Relaxed surfaces of Si (P-3m1)

Miller indices refer to the conventional cell with roughly a = 7.7 Å, c = 28.1 Å. A slab's termination, or an adsorbate's site, needn't be the most stable one. Unless it was free, the lattice is the bulk crystal's, which may come from another functional.

A (0001) slab (Si132), relaxed in r2SCAN:
132
Lattice="7.6483 0 0 0 13.2472 0 0 0 39.4177" pbc="T T F"
Si 0 0.004 6.858
Si 3.824 6.628 6.858
Si 1.763 1.019 8.31
Si 5.885 1.019 8.31
Si 0 4.423 8.289
Si 3.824 4.595 8.304
Si 2.061 7.643 8.31
Si 5.587 7.643 8.31
Si 3.824 11.047 8.289
Si 0 11.218 8.304
Si 3.824 0.007 8.945
Si 1.914 3.314 8.934
Si 5.735 3.314 8.934
Si 0 6.631 8.945
Si 1.91 9.938 8.934
Si 5.738 9.938 8.934
Si 0 0.005 9.492
Si 3.824 6.629 9.492
Si 3.824 0.016 11.348
Si 1.922 3.304 11.342
Si 5.727 3.304 11.342
Si 0 6.64 11.348
Si 1.903 9.927 11.342
Si 5.746 9.927 11.342
Si 3.824 6.62 11.767
Si 0 13.244 11.767
Si 3.824 2.211 12.179
Si 0 2.272 12.239
Si 1.853 5.485 12.242
Si 5.795 5.485 12.242
Si 0 8.834 12.179
Si 3.824 8.895 12.239
Si 1.971 12.109 12.242
Si 5.678 12.109 12.242
Si 3.824 2.209 14.55
Si 0 8.833 14.55
Si 0 2.242 14.596
Si 1.881 5.501 14.598
Si 5.767 5.501 14.598
Si 3.824 8.866 14.596
Si 1.943 12.124 14.598
Si 5.706 12.124 14.598
Si 1.914 1.104 15.356
Si 5.734 1.104 15.356
Si 0 4.415 15.447
Si 3.824 4.415 15.359
Si 1.91 7.728 15.356
Si 5.738 7.728 15.356
Si 0 11.038 15.359
Si 3.824 11.038 15.447
Si 1.912 1.104 17.723
Si 5.736 1.104 17.723
Si 3.824 4.416 17.724
Si 1.912 7.727 17.723
Si 5.736 7.727 17.723
Si 0 11.04 17.724
Si 0 4.415 17.776
Si 3.824 11.039 17.776
Si 0 0 18.526
Si 3.824 0.004 18.532
Si 1.916 3.31 18.532
Si 5.732 3.31 18.532
Si 0 6.628 18.532
Si 3.824 6.624 18.526
Si 1.908 9.933 18.532
Si 5.74 9.933 18.532
Si 0 0 20.892
Si 1.908 3.314 20.885
Si 5.74 3.314 20.885
Si 0 6.62 20.886
Si 3.824 6.623 20.892
Si 1.916 9.938 20.885
Si 5.732 9.938 20.885
Si 3.824 13.243 20.886
Si 3.824 2.209 21.642
Si 0 8.832 21.642
Si 0 2.208 21.694
Si 1.912 5.52 21.695
Si 5.736 5.52 21.695
Si 3.824 8.831 21.694
Si 1.912 12.143 21.695
Si 5.736 12.143 21.695
Si 3.824 2.209 23.971
Si 0 8.832 23.971
Si 0 2.209 24.059
Si 1.91 5.519 24.062
Si 5.738 5.519 24.062
Si 3.824 8.833 24.059
Si 1.914 12.143 24.062
Si 5.734 12.143 24.062
Si 1.943 1.123 24.82
Si 5.706 1.123 24.82
Si 3.824 4.381 24.821
Si 1.881 7.747 24.82
Si 5.767 7.747 24.82
Si 0 11.005 24.821
Si 0 4.414 24.868
Si 3.824 11.038 24.868
Si 1.971 1.138 27.176
Si 5.678 1.138 27.176
Si 0 4.413 27.238
Si 3.824 4.352 27.178
Si 1.853 7.762 27.176
Si 5.795 7.762 27.176
Si 0 10.975 27.178
Si 3.824 11.037 27.238
Si 0 0.003 27.651
Si 3.824 6.627 27.651
Si 1.903 3.32 28.076
Si 5.746 3.32 28.076
Si 0 6.608 28.07
Si 1.922 9.943 28.076
Si 5.727 9.943 28.076
Si 3.824 13.231 28.07
Si 3.824 6.618 29.925
Si 0 13.242 29.925
Si 1.91 3.309 30.484
Si 5.738 3.309 30.484
Si 0 6.617 30.473
Si 1.914 9.933 30.484
Si 5.735 9.933 30.484
Si 3.824 13.24 30.473
Si 0 2.029 31.113
Si 3.824 2.2 31.129
Si 2.061 5.604 31.108
Si 5.587 5.604 31.108
Si 3.824 8.652 31.113
Si 0 8.824 31.129
Si 1.763 12.228 31.108
Si 5.885 12.228 31.108
Si 3.824 6.62 32.559
Si 0 13.243 32.559
